Relaxed structures: Fm-3m Pt(110) on I41/a CaWO4(101)

9 cells of Pt(110) on 3 of CaWO4(101), with [1-11] along [11-1]; the film is strained by +1.7% and −3.0% in the plane and +1.5% along its normal. The learned potential PET-MAD placed the film on the substrate, for up to three pairs of terminations. DFT then relaxed up to 6 Å on each side of the interface, with the rest of the substrate held and the rest of the film rigid, and the same atoms of each slab alone.

The interface (Ca24O96Pt81W24), relaxed in r2SCAN+rVV10:
225
Lattice="-2.6108 6.2051 0 -13.0542 -6.2051 0 0 0 44.8" pbc="T T F"
O -11.525 -0.638 6.878
O -6.303 -0.638 6.878
O -3.692 5.567 6.878
O -9.79 -2.88 7.308
Ca -12.992 1.134 7.298
Ca -7.77 1.134 7.298
Ca -2.549 1.134 7.298
O -7.179 3.325 7.308
O -1.957 3.325 7.308
O -12.318 -3.765 7.797
O -9.708 2.44 7.797
O -4.486 2.44 7.797
W -10.482 -1.44 8.067
W -5.26 -1.44 8.067
W -2.649 4.766 8.067
O -14.315 -0.343 8.405
O -9.094 -0.343 8.405
O -3.872 -0.343 8.405
O -11.675 0.955 9.13
O -6.453 0.955 9.13
O -1.232 0.955 9.13
W -13.03 -3.996 9.395
W -10.42 2.209 9.395
W -5.198 2.209 9.395
O -11.336 -1.834 9.615
O -6.115 -1.834 9.615
O -3.504 4.371 9.615
O -13.896 -2.603 10.117
O -8.674 -2.603 10.117
O -6.063 3.603 10.117
O -11.735 -4.568 10.492
O -9.124 1.637 10.492
O -3.903 1.637 10.492
Ca -13.057 -0.41 10.559
Ca -7.835 -0.41 10.559
Ca -2.614 -0.41 10.559
Ca -10.445 -2.925 11.718
Ca -7.834 3.281 11.718
Ca -2.612 3.281 11.718
O -11.699 1.261 11.795
O -6.477 1.261 11.795
O -1.256 1.261 11.795
O -14.847 -0.705 12.199
O -9.625 -0.705 12.199
O -4.404 -0.705 12.199
O -12.236 -1.484 12.56
O -7.014 -1.484 12.56
O -4.403 4.721 12.56
W -13.054 -5.493 12.93
W -10.443 0.712 12.93
W -5.222 0.712 12.93
O -11.795 -4.261 13.261
O -9.184 1.944 13.261
O -3.962 1.944 13.261
O -14.314 -3.072 13.783
O -9.092 -3.072 13.783
O -6.481 3.133 13.783
W -13.054 -1.841 14.114
W -7.832 -1.841 14.114
W -5.222 4.364 14.114
O -11.262 0.355 14.484
O -6.04 0.355 14.484
O -0.818 0.355 14.484
O -13.872 -0.424 14.845
O -8.651 -0.424 14.845
O -3.429 -0.424 14.845
Ca -10.443 -4.394 15.298
O -11.795 -2.384 15.268
O -6.573 -2.384 15.268
Ca -7.832 1.811 15.298
Ca -2.611 1.811 15.298
O -3.962 3.821 15.268
O -14.314 -2.753 16.513
O -9.092 -2.753 16.513
Ca -10.443 -0.742 16.483
Ca -5.222 -0.742 16.483
O -6.481 3.452 16.513
Ca -2.611 5.463 16.483
O -12.236 -4.713 16.936
O -9.625 1.492 16.936
O -4.404 1.492 16.936
O -12.236 0.713 17.297
O -7.014 0.713 17.297
O -1.793 0.713 17.297
W -13.054 -3.296 17.667
W -7.832 -3.296 17.667
W -5.222 2.909 17.667
O -11.795 -2.064 17.998
O -6.573 -2.064 17.998
O -3.962 4.141 17.998
O -14.314 -0.875 18.52
O -9.092 -0.875 18.52
O -3.87 -0.875 18.52
W -13.054 0.356 18.851
W -7.832 0.356 18.851
W -2.611 0.356 18.851
O -13.872 -3.653 19.221
O -8.651 -3.653 19.221
O -6.04 2.552 19.221
O -11.262 -4.432 19.582
O -8.651 1.773 19.582
O -3.429 1.773 19.582
Ca -5.211 -2.198 20.019
O -11.798 -0.191 19.999
O -6.598 -0.195 20.019
O -1.346 -0.181 19.989
Ca -2.614 4.006 20.023
Ca -10.443 -2.212 20.085
Ca -13.05 -4.737 21.215
O -3.888 -0.527 21.223
Ca -10.44 1.448 21.232
Ca -5.227 1.478 21.195
O -14.37 -0.554 21.264
O -9.118 -0.583 21.352
O -7.002 -2.537 21.594
O -4.397 3.712 21.599
O -12.223 -2.554 21.686
O -6.987 2.905 22.003
O -1.775 2.906 22.038
O -9.606 -3.441 22.25
W -13.114 -1.168 22.393
W -7.758 -1.124 22.4
W -2.613 -1.082 22.351
O -11.836 0.054 22.729
O -6.58 0.195 22.726
O -1.442 0.243 22.672
O -4.018 1.481 23.286
O -11.762 -4.888 23.435
O -9.1 1.428 23.372
W -7.796 2.645 23.581
W -2.697 2.648 23.562
W -10.353 -3.859 23.82
O -13.879 -1.533 23.934
O -8.535 -1.524 23.93
O -3.461 -1.374 23.873
O -3.478 4.118 24.144
O -5.99 -2.113 24.17
Ca -10.306 -0.222 24.442
Ca -0.212 0.046 24.612
O -11.047 -2.417 24.659
Ca -5.224 0.039 24.658
O -6.603 2.082 24.817
O -1.705 1.913 24.894
O -11.826 1.549 24.955
Pt -11.536 -2.173 26.803
Pt -2.643 1.948 26.804
Pt -7.699 -2.692 26.947
Pt -3.245 -0.809 26.877
Pt -10.984 0.841 26.933
Pt -6.517 2.608 26.856
Pt -11.982 -4.903 26.957
Pt -7.142 -0.084 26.989
Pt -2.101 4.676 26.958
Pt -5.455 -1.781 28.118
Pt -9.393 -0.993 28.056
Pt -4.858 0.908 28.067
Pt -8.723 1.712 28.148
Pt -4.298 3.658 28.088
Pt -9.896 -3.731 28.244
Pt -13.591 -3.226 28.222
Pt -13.045 -0.409 28.151
Pt -1.087 0.21 28.155
Pt -2.725 1.954 29.528
Pt -6.48 2.673 29.499
Pt -7.684 -2.75 29.635
Pt -11.469 -2.088 29.556
Pt -3.298 -0.785 29.603
Pt -10.885 0.695 29.604
Pt -12.015 -4.915 29.684
Pt -7.09 -0.051 29.666
Pt -2.15 4.728 29.664
Pt -9.86 -3.824 31.024
Pt -13.622 -3.179 31.016
Pt -5.466 -1.796 30.978
Pt -9.305 -1.065 30.966
Pt -13.015 -0.411 30.998
Pt -1.163 0.267 30.996
Pt -4.901 0.979 30.966
Pt -8.676 1.685 30.988
Pt -4.337 3.694 30.966
Pt -12.024 -4.886 32.404
Pt -7.672 -2.818 32.404
Pt -11.444 -2.128 32.404
Pt -3.321 -0.749 32.404
Pt -7.092 -0.06 32.404
Pt -10.863 0.63 32.404
Pt -2.741 2.008 32.404
Pt -6.512 2.698 32.404
Pt -2.16 4.766 32.404
Pt -9.848 -3.852 33.787
Pt -13.619 -3.162 33.787
Pt -5.496 -1.783 33.787
Pt -9.267 -1.094 33.787
Pt -13.038 -0.405 33.787
Pt -1.145 0.285 33.787
Pt -4.916 0.974 33.787
Pt -8.687 1.664 33.787
Pt -4.336 3.732 33.787
Pt -12.022 -4.886 35.201
Pt -7.67 -2.817 35.201
Pt -11.442 -2.128 35.201
Pt -3.319 -0.749 35.201
Pt -7.09 -0.059 35.201
Pt -10.861 0.63 35.201
Pt -2.739 2.009 35.201
Pt -6.51 2.699 35.201
Pt -2.159 4.767 35.201
Pt -9.843 -3.852 36.691
Pt -13.614 -3.163 36.691
Pt -5.491 -1.784 36.691
Pt -9.262 -1.094 36.691
Pt -13.034 -0.405 36.691
Pt -1.14 0.284 36.691
Pt -4.911 0.974 36.691
Pt -8.682 1.663 36.691
Pt -4.331 3.732 36.691
Pt -12.017 -4.887 37.917
Pt -7.665 -2.819 37.917
Pt -11.437 -2.129 37.917
Pt -3.314 -0.75 37.917
Pt -7.085 -0.061 37.917
Pt -10.857 0.629 37.917
Pt -2.734 2.008 37.917
Pt -6.505 2.697 37.917
Pt -2.154 4.766 37.917

The strained slab of Fm-3m Pt(110) alone (Pt81), relaxed in r2SCAN+rVV10:
81
Lattice="-2.6108 6.2051 0 -13.0542 -6.2051 0 0 0 25.6" pbc="T T F"
Pt -12.032 -4.899 7.322
Pt -7.679 -2.83 7.322
Pt -11.451 -2.141 7.321
Pt -3.328 -0.762 7.322
Pt -7.099 -0.072 7.322
Pt -10.87 0.618 7.321
Pt -2.747 1.997 7.322
Pt -6.52 2.686 7.322
Pt -2.167 4.755 7.322
Pt -9.856 -3.865 8.539
Pt -13.627 -3.175 8.541
Pt -5.504 -1.796 8.54
Pt -9.276 -1.108 8.539
Pt -13.046 -0.417 8.539
Pt -1.154 0.272 8.54
Pt -4.924 0.962 8.539
Pt -8.695 1.65 8.541
Pt -4.344 3.719 8.54
Pt -12.033 -4.901 10.029
Pt -7.682 -2.832 10.029
Pt -11.453 -2.143 10.029
Pt -3.33 -0.764 10.029
Pt -7.102 -0.075 10.029
Pt -10.873 0.615 10.029
Pt -2.75 1.994 10.029
Pt -6.522 2.683 10.029
Pt -2.17 4.752 10.03
Pt -9.858 -3.867 11.396
Pt -13.629 -3.177 11.396
Pt -5.506 -1.798 11.396
Pt -9.278 -1.109 11.396
Pt -13.049 -0.419 11.396
Pt -1.155 0.27 11.396
Pt -4.926 0.959 11.396
Pt -8.698 1.649 11.396
Pt -4.346 3.717 11.396
Pt -12.034 -4.901 12.808
Pt -7.682 -2.832 12.808
Pt -11.454 -2.143 12.808
Pt -3.331 -0.764 12.808
Pt -7.102 -0.074 12.808
Pt -10.873 0.615 12.808
Pt -2.751 1.994 12.808
Pt -6.522 2.684 12.808
Pt -2.171 4.752 12.808
Pt -9.858 -3.866 14.191
Pt -13.629 -3.177 14.191
Pt -5.506 -1.798 14.191
Pt -9.277 -1.108 14.191
Pt -13.049 -0.419 14.191
Pt -1.155 0.271 14.191
Pt -4.926 0.96 14.191
Pt -8.697 1.65 14.191
Pt -4.346 3.718 14.191
Pt -12.032 -4.9 15.605
Pt -7.681 -2.832 15.605
Pt -11.452 -2.142 15.605
Pt -3.329 -0.763 15.605
Pt -7.1 -0.074 15.605
Pt -10.872 0.616 15.605
Pt -2.749 1.995 15.605
Pt -6.52 2.684 15.605
Pt -2.169 4.753 15.605
Pt -9.853 -3.867 17.094
Pt -13.624 -3.177 17.094
Pt -5.501 -1.798 17.094
Pt -9.273 -1.109 17.094
Pt -13.044 -0.419 17.094
Pt -1.15 0.27 17.094
Pt -4.921 0.96 17.094
Pt -8.692 1.649 17.094
Pt -4.341 3.717 17.094
Pt -12.027 -4.901 18.321
Pt -7.676 -2.833 18.321
Pt -11.447 -2.143 18.321
Pt -3.324 -0.764 18.321
Pt -7.095 -0.075 18.321
Pt -10.867 0.614 18.321
Pt -2.744 1.993 18.321
Pt -6.515 2.683 18.321
Pt -2.164 4.751 18.321
